Relaxed surfaces of SbP2O7 (P21/c)

Miller indices refer to the conventional cell with roughly a = 8.1 Å, b = 16.0 Å, c = 8.1 Å, beta = 90.2°. A slab's termination, or an adsorbate's site, needn't be the most stable one. Unless it was free, the lattice is the bulk crystal's, which may come from another functional.

A (010) slab (56 O, 16 P and 8 Sb atoms), relaxed in r2SCAN with the first 42 atoms held:
80
Lattice="8.1144 0 0 -0.0055 8.2774 0 0 0 30.8153" pbc="T T F"
O 3.54 4.135 11.372
O 3.537 8.274 11.517
O 6.893 0.505 11.559
O 0.993 0.182 12.672
P 7.767 0.944 12.709
P 3.77 3.431 12.706
O 2.877 2.183 12.758
O 7.976 2.431 12.856
O 5.219 3.151 12.945
O 1.031 5.115 12.869
Sb 2.824 0.314 13.312
Sb 7.055 4.242 13.366
O 5.837 6.539 13.365
O 2.807 6.716 13.742
O 3.246 4.356 13.866
O 7.078 0.406 14.038
P 2.002 5.4 13.983
O 4.629 0.418 14.06
P 5.816 7.718 14.247
O 2.159 0.92 15.067
O 1.453 5.315 15.357
O 6.656 2.963 15.459
O 5.95 7.358 15.748
P 2.292 0.559 16.568
P 6.107 2.877 16.832
O 1.031 7.871 16.777
O 3.48 7.859 16.755
O 4.863 3.921 16.949
O 5.302 1.561 17.074
Sb 1.054 4.035 17.449
O 2.272 1.738 17.451
Sb 5.284 7.964 17.504
O 7.078 3.163 17.946
O 2.89 5.126 17.87
O 0.133 5.847 17.959
P 4.339 4.846 18.11
O 5.232 6.094 18.057
P 0.342 7.333 18.107
O 7.116 8.096 18.144
O 4.572 0.004 19.299
O 1.216 7.772 19.256
O 4.569 4.142 19.444
O 5.845 3.067 7.205
O 1.173 1.055 7.523
P 5.802 3.52 8.584
P 1.78 1.427 8.795
O 2.564 2.813 8.751
O 4.58 4.573 8.867
O 6.983 4.62 8.851
O 3.073 0.485 9.112
Sb 7 0.499 9.498
Sb 2.846 4.492 9.642
O 5.881 2.48 9.712
O 5.126 7.529 9.753
O 2.825 6.434 9.913
O 0.861 1.369 10.02
O 7.875 6.698 9.97
O 0.982 4.483 10.072
P 7.696 5.224 10.119
P 3.69 7.726 10.089
O 6.952 4.708 11.341
O 1.157 3.569 19.475
P 4.419 0.551 20.727
P 0.413 3.053 20.696
O 7.127 3.795 20.743
O 0.234 1.58 20.845
O 7.248 6.908 20.796
O 5.283 1.844 20.902
O 2.983 0.748 21.062
O 2.228 5.798 21.104
Sb 5.262 3.786 21.173
Sb 1.109 7.778 21.318
O 5.036 7.792 21.704
O 3.529 3.704 21.948
O 1.126 3.657 21.965
P 6.329 6.85 22.02
O 5.545 5.464 22.065
P 2.307 4.757 22.231
O 6.936 7.222 23.292
O 2.264 5.21 23.61

A (100) slab (112 O, 32 P and 16 Sb atoms), relaxed in r2SCAN with the first 96 atoms held:
160
Lattice="8.2774 0 0 0 15.854 0 0 0 32.4951" pbc="T T F"
O 0.215 9.468 11.382
O 4.354 14.313 11.382
O 7.857 1.348 11.619
O 3.718 6.579 11.619
O 4.133 11.818 11.676
O 8.271 11.963 11.676
P 7.567 10.629 11.905
P 3.429 13.152 11.905
P 4.843 2.702 12.476
P 0.705 5.225 12.476
O 0.001 3.891 12.705
O 4.139 4.036 12.705
O 4.554 9.275 12.762
O 0.415 14.506 12.762
O 3.918 1.541 12.999
O 8.057 6.386 12.999
O 1.558 1.666 13.436
Sb 7.96 2.096 13.423
O 6.091 2.649 13.369
O 1.952 5.278 13.369
Sb 3.821 5.831 13.423
O 5.696 6.261 13.436
O 7.286 10.389 13.354
O 3.148 13.392 13.354
P 3.576 9.088 13.955
O 2.397 9.97 13.975
O 6.535 13.811 13.975
P 7.715 14.693 13.955
O 7.354 0.341 14.088
O 3.215 7.586 14.088
P 2.873 1.424 14.242
P 7.012 6.503 14.242
O 2.958 0.051 14.791
O 7.097 7.876 14.791
O 4.639 11.776 15.026
O 0.5 12.005 15.026
O 3.158 2.539 15.213
O 7.297 5.388 15.213
O 4.54 9.296 15.211
Sb 0.099 9.969 15.191
Sb 4.237 13.812 15.191
O 0.401 14.485 15.211
O 8.091 2.736 15.254
O 3.952 5.191 15.254
P 5.078 10.626 15.9
P 0.939 13.155 15.9
O 6.564 10.478 16.111
O 2.426 13.303 16.111
O 5.841 2.551 16.384
O 1.702 5.376 16.384
P 7.328 2.699 16.595
P 3.189 5.228 16.595
O 4.314 10.663 17.241
O 0.176 13.118 17.241
O 7.865 1.369 17.284
Sb 4.029 2.042 17.304
Sb 8.168 5.885 17.304
O 3.726 6.558 17.284
O 0.97 10.466 17.282
O 5.109 13.315 17.282
O 7.766 3.849 17.469
O 3.627 4.078 17.469
O 1.17 7.978 17.704
O 5.309 15.803 17.704
P 1.255 9.351 18.253
P 5.394 14.43 18.253
O 5.052 8.268 18.407
O 0.913 15.513 18.407
P 0.552 1.161 18.54
O 1.731 2.043 18.52
O 5.87 5.884 18.52
P 4.691 6.766 18.54
O 5.119 2.462 19.141
O 0.98 5.465 19.141
O 2.57 9.593 19.059
Sb 4.445 10.023 19.072
O 6.314 10.576 19.126
O 2.176 13.205 19.126
Sb 0.307 13.758 19.072
O 6.709 14.188 19.059
O 0.21 9.468 19.496
O 4.349 14.313 19.496
O 7.851 1.348 19.733
O 3.713 6.579 19.733
O 4.127 11.818 19.79
O 8.266 11.963 19.79
P 7.562 10.629 20.02
P 3.423 13.152 20.02
P 4.838 2.702 20.59
P 0.699 5.225 20.59
O 8.273 3.891 20.819
O 4.134 4.036 20.819
O 4.549 9.275 20.877
O 0.41 14.506 20.877
O 3.913 1.541 21.113
O 8.051 6.386 21.113
O 8.164 3.075 7.14
O 4.026 4.852 7.14
O 5.981 2.637 8.375
P 7.509 2.874 8.421
P 3.37 5.053 8.421
O 1.842 5.29 8.375
O 8.017 1.476 9.138
O 3.878 6.451 9.138
O 0.626 10.477 9.087
O 4.765 13.304 9.087
Sb 4.29 2.073 9.194
Sb 0.151 5.854 9.194
O 7.806 3.931 9.523
O 3.668 3.996 9.523
O 1.324 8.004 9.691
O 5.463 15.777 9.691
P 1.154 9.448 9.984
P 5.293 14.333 9.984
O 4.931 8.358 10.192
O 0.792 15.423 10.192
P 0.568 1.144 10.404
P 4.706 6.782 10.404
O 1.872 1.808 10.544
O 6.011 6.119 10.544
O 2.559 10.035 10.62
O 6.697 13.745 10.62
O 5.148 2.399 11.043
O 1.01 5.528 11.043
Sb 4.412 10.014 11.02
O 6.286 10.586 11.005
O 2.148 13.195 11.005
Sb 0.273 13.767 11.02
Sb 7.993 2.087 21.475
O 6.119 2.659 21.49
O 1.98 5.268 21.49
Sb 3.855 5.84 21.475
O 7.257 10.326 21.452
O 3.118 13.455 21.452
O 1.569 2.108 21.875
O 5.708 5.818 21.875
O 2.256 9.735 21.951
O 6.395 14.046 21.951
P 3.56 9.071 22.091
P 7.699 14.709 22.091
O 7.474 0.431 22.303
O 3.336 7.496 22.303
P 2.974 1.521 22.511
P 7.113 6.406 22.511
O 2.804 0.077 22.804
O 6.943 7.85 22.804
O 0.46 11.923 22.972
O 4.599 11.858 22.972
Sb 8.115 10 23.301
Sb 3.977 13.781 23.301
O 3.502 2.55 23.408
O 7.64 5.377 23.408
O 4.389 9.403 23.357
O 0.25 14.378 23.357
O 6.424 10.564 24.12
P 4.897 10.801 24.074
P 0.758 12.98 24.074
O 2.286 13.217 24.12
O 4.241 11.002 25.355
O 0.102 12.779 25.355

A (011) slab (112 O, 32 P and 16 Sb atoms), relaxed in r2SCAN with the first 80 atoms held:
160
Lattice="8.1144 0 0 -0.0055 17.8847 0 0 0 29.9698" pbc="T T F"
P 5.814 11.486 11.358
O 1.031 2.429 11.59
O 3.48 2.443 11.569
P 0.342 1.002 11.728
O 5.294 14.973 11.929
O 2.264 15.389 11.912
Sb 5.284 1.828 12.008
O 2.154 4.559 11.974
O 2.871 7.19 12.025
P 2.287 3.061 12.349
O 7.971 7.218 12.29
O 7.07 11.747 12.31
O 4.621 11.772 12.311
O 2.151 12.897 12.289
O 7.116 1.321 12.421
O 1.216 0.185 12.65
Sb 2.816 11.061 12.564
O 0.985 10.432 12.744
O 7.07 16.487 12.945
O 5.213 7.472 12.97
O 4.566 0.383 13.12
P 3.764 7.814 13.107
O 3.534 9.322 13.114
P 6.099 15.367 13.207
P 7.758 10.818 13.402
O 5.296 3.077 13.471
O 6.884 9.595 13.545
O 2.266 2.824 13.803
O 6.648 14.189 13.919
Sb 1.045 16.451 13.948
O 6.651 5.157 13.966
Sb 7.05 7.604 14.132
O 4.855 15.955 14.079
P 4.331 17.412 14.362
P 6.102 3.9 14.526
O 3.24 7.213 14.464
O 2.869 11.435 14.478
O 1.026 8.448 14.675
O 7.968 11.637 14.652
O 2.882 17.329 14.721
O 5.21 12.049 15.249
O 7.072 3.044 15.295
O 0.124 17.741 15.318
P 1.996 7.593 15.444
O 5.229 0.058 15.492
O 4.858 4.279 15.506
P 3.762 11.966 15.608
Sb 1.048 3.889 15.838
O 3.237 13.423 15.891
O 1.447 6.336 16.004
Sb 7.047 12.927 16.022
O 1.444 15.188 16.051
O 5.832 8.668 16.167
O 1.213 1.897 16.425
O 2.801 8.416 16.499
P 0.339 0.675 16.568
O 3.532 11.109 16.85
P 1.993 14.01 16.763
O 4.563 2.17 16.856
P 4.334 3.679 16.863
O 2.885 4.021 17
O 1.023 12.89 17.025
O 7.113 1.061 17.226
O 6.882 11.307 17.32
Sb 5.282 0.432 17.405
O 0.982 10.171 17.549
P 5.811 8.432 17.621
O 0.127 4.275 17.68
O 5.942 16.481 17.681
O 1.023 17.63 17.66
O 3.472 17.605 17.659
O 5.226 4.303 17.945
O 5.944 6.934 17.996
Sb 2.813 9.665 17.962
O 2.799 14.405 18.041
O 5.829 13.989 18.058
P 7.756 10.491 18.242
O 4.618 9.05 18.401
O 7.067 9.064 18.38
P 2.284 0.007 18.612
O 3.301 7.431 7.036
O 0.999 4.603 7.262
O 0.148 13.848 7.905
O 4.575 0.415 8.106
P 1.665 3.821 8.277
P 3.664 8.112 8.265
O 5.039 8.805 8.369
O 1.496 2.383 8.572
O 2.631 9.312 8.571
Sb 1.286 0.038 8.695
O 5.826 4.807 8.833
Sb 6.928 9.224 9.028
O 1.218 11.359 8.985
P 0.269 14.632 9.113
O 1.08 15.934 9.136
O 2.698 4.445 9.214
O 4.503 16.14 9.386
P 4.322 17.752 9.438
O 3.641 7.215 9.57
P 1.768 10.149 9.599
O 6.964 15.113 9.699
O 2.835 0.025 9.919
O 6.84 7.464 10.009
Sb 5.197 14.524 10.136
O 0.985 6.341 10.204
O 0.698 9.203 10.178
O 3.397 13.757 10.249
O 0.142 0.461 10.321
P 5.81 4.568 10.263
O 5.878 12.634 10.302
O 0.895 13.836 10.395
O 5.203 0.394 10.616
Sb 2.853 5.842 10.62
O 5.998 3.072 10.685
O 5.919 10.147 10.7
O 2.859 10.457 10.735
P 7.758 6.639 10.913
O 4.602 5.116 11.098
O 7.063 5.231 11.055
P 2.198 14.064 11.256
P 5.894 15.314 18.714
O 1.035 6.262 18.915
O 3.496 6.377 18.872
P 0.34 4.854 19.057
O 5.239 1.036 19.235
O 2.179 1.346 19.27
Sb 5.245 5.651 19.35
O 2.1 8.421 19.285
O 2.895 11.098 19.354
O 7.956 11.031 19.649
O 7.197 15.542 19.575
P 2.288 6.925 19.706
O 4.696 15.621 19.721
O 2.215 16.744 19.668
O 7.4 2.29 19.792
O 7.113 5.152 19.766
Sb 2.895 14.854 19.834
O 1.258 4.029 19.961
O 5.263 11.467 20.051
O 1.128 14.265 20.271
P 6.33 1.344 20.371
O 4.457 4.277 20.399
P 3.77 11.625 20.532
O 3.59 13.237 20.584
O 5.4 7.048 20.756
O 7.013 13.443 20.834
Sb 1.17 2.269 20.941
P 7.823 14.745 20.857
O 6.88 0.134 20.985
O 2.272 6.686 21.137
Sb 6.812 11.455 21.275
O 5.467 2.181 21.399
O 6.602 9.11 21.398
O 3.059 2.688 21.601
P 4.434 3.381 21.705
P 6.433 7.671 21.692
O 3.523 11.077 21.864
O 7.944 15.53 22.065
O 7.099 6.89 22.708
O 4.797 4.061 22.933

A (110) slab (112 O, 32 P and 16 Sb atoms), relaxed in r2SCAN with the first 110 atoms held:
160
Lattice="8.2774 0 0 0.0054 17.8099 0 0 0 33.3108" pbc="T T F"
P 3.576 5.437 11.532
O 7.286 6.87 11.59
P 3.429 9.989 11.559
O 4.354 11.261 11.622
O 1.702 1.026 12.003
O 2.397 6.214 11.951
P 0.557 14.101 12.002
P 3.189 0.799 12.123
O 7.772 16.982 12.273
O 1.737 14.896 12.386
O 3.633 17.187 12.378
O 4.54 5.051 12.745
O 0.415 10.804 12.939
Sb 0.099 5.658 13.034
O 3.148 9.542 12.958
Sb 8.168 1.061 13.054
O 7.857 13.725 13.149
O 5.124 14.986 13.13
O 3.726 1.668 13.342
O 4.639 7.342 13.71
O 6.535 9.633 13.701
O 0.5 7.546 13.815
P 5.078 5.92 13.964
O 5.87 0.505 14.136
O 6.564 5.693 14.085
P 7.715 10.427 14.086
O 1.17 2.741 14.363
O 3.918 13.268 14.466
P 4.843 14.54 14.529
O 0.986 17.659 14.498
P 4.691 1.282 14.556
Sb 4.237 9.08 14.785
O 7.354 11.703 14.888
O 1.558 13.18 14.912
O 5.052 2.679 15.121
O 0.97 5.148 15.121
P 0.939 8.172 15.117
O 0.401 9.669 15.109
Sb 7.96 13.569 15.096
O 4.314 5.343 15.174
O 6.091 14.086 15.3
O 8.278 15.494 15.275
O 4.139 15.623 15.341
O 2.426 8.207 15.371
O 2.958 11.125 15.382
O 3.713 0.572 15.532
P 1.255 3.714 15.478
P 2.873 12.597 15.519
P 0.705 16.786 15.678
O 2.57 3.562 16.306
O 0.176 7.528 16.293
O 5.109 7.685 16.42
Sb 4.445 3.938 16.513
O 1.952 16.425 16.498
O 0.21 3.252 16.638
O 8.057 17.58 16.673
O 6.314 4.406 16.813
Sb 3.821 16.894 16.798
O 3.158 13.147 16.891
O 8.091 13.304 17.018
O 5.696 17.27 17.005
P 7.562 4.046 17.633
O 4.549 2.45 17.778
P 5.394 8.234 17.791
P 7.012 17.118 17.833
O 5.309 9.707 17.929
O 5.841 12.625 17.939
O 4.127 5.209 17.97
O 8.266 5.338 18.036
O 2.176 6.746 18.011
O 3.952 15.489 18.136
O 3.21 0.343 18.189
Sb 0.307 7.263 18.215
O 7.865 11.163 18.202
P 7.328 12.66 18.194
O 7.297 15.684 18.19
O 6.709 7.652 18.399
O 0.913 9.129 18.423
Sb 4.029 11.752 18.526
P 3.571 1.74 18.755
O 7.281 3.173 18.813
P 3.423 6.292 18.782
O 4.349 7.564 18.845
O 7.091 0.281 18.948
O 2.391 2.517 19.175
P 0.552 10.404 19.225
O 1.702 15.139 19.226
P 3.189 14.912 19.346
O 7.766 13.285 19.496
O 1.731 11.199 19.61
O 3.627 13.49 19.601
O 4.535 1.354 19.968
O 3.142 5.845 20.181
O 0.41 7.107 20.162
Sb 0.093 1.961 20.257
Sb 8.168 15.173 20.277
O 7.851 10.028 20.372
O 5.119 11.289 20.353
O 3.726 15.781 20.566
O 4.634 3.645 20.933
O 6.53 5.936 20.924
O 0.495 3.849 21.038
P 5.072 2.223 21.188
O 6.559 1.996 21.308
P 7.709 6.73 21.309
O 5.87 14.618 21.36
O 3.913 9.571 21.689
O 0.98 13.962 21.721
P 4.838 10.843 21.752
P 4.691 15.395 21.779
O 0.169 8.715 7.307
O 2.375 8.986 8.538
P 0.877 9.053 8.559
O 0.296 10.441 9.106
Sb 4.342 7.729 9.189
O 5.151 11.333 9.202
O 6.334 7.88 9.484
O 8.022 17.099 9.741
O 0.502 7.941 9.755
P 5.31 11.998 10.499
O 4.467 6.231 10.553
P 7.417 7.968 10.55
O 4.942 13.464 10.672
O 4.156 8.92 10.754
O 5.869 16.275 10.751
O 3.898 1.313 10.895
O 2.105 10.379 10.897
P 7.406 16.404 10.879
O 3.106 4.1 11.011
Sb 0.202 10.986 10.996
O 7.889 14.862 10.984
O 6.753 11.896 11.122
O 0.954 12.811 11.203
O 7.414 9.327 11.252
Sb 4.181 15.361 11.297
Sb 4.086 5.471 22.014
O 7.312 8.021 22.108
O 0.853 11.505 22.059
O 1.513 8.936 22.188
O 0.378 5.97 22.327
Sb 8.064 9.846 22.314
O 5.161 16.732 22.299
O 4.364 1.708 22.416
P 0.861 4.428 22.432
O 6.161 10.453 22.413
O 2.398 4.557 22.56
O 3.325 7.367 22.639
O 4.111 11.912 22.557
P 2.956 8.834 22.812
P 0.849 12.864 22.761
O 3.8 14.601 22.757
O 0.244 3.733 23.57
O 7.764 12.891 23.556
O 1.933 12.951 23.826
O 3.115 9.499 24.109
Sb 3.924 13.103 24.122
O 7.97 10.39 24.205
O 5.891 11.846 24.773
P 7.389 11.779 24.752
O 8.098 12.117 26.004
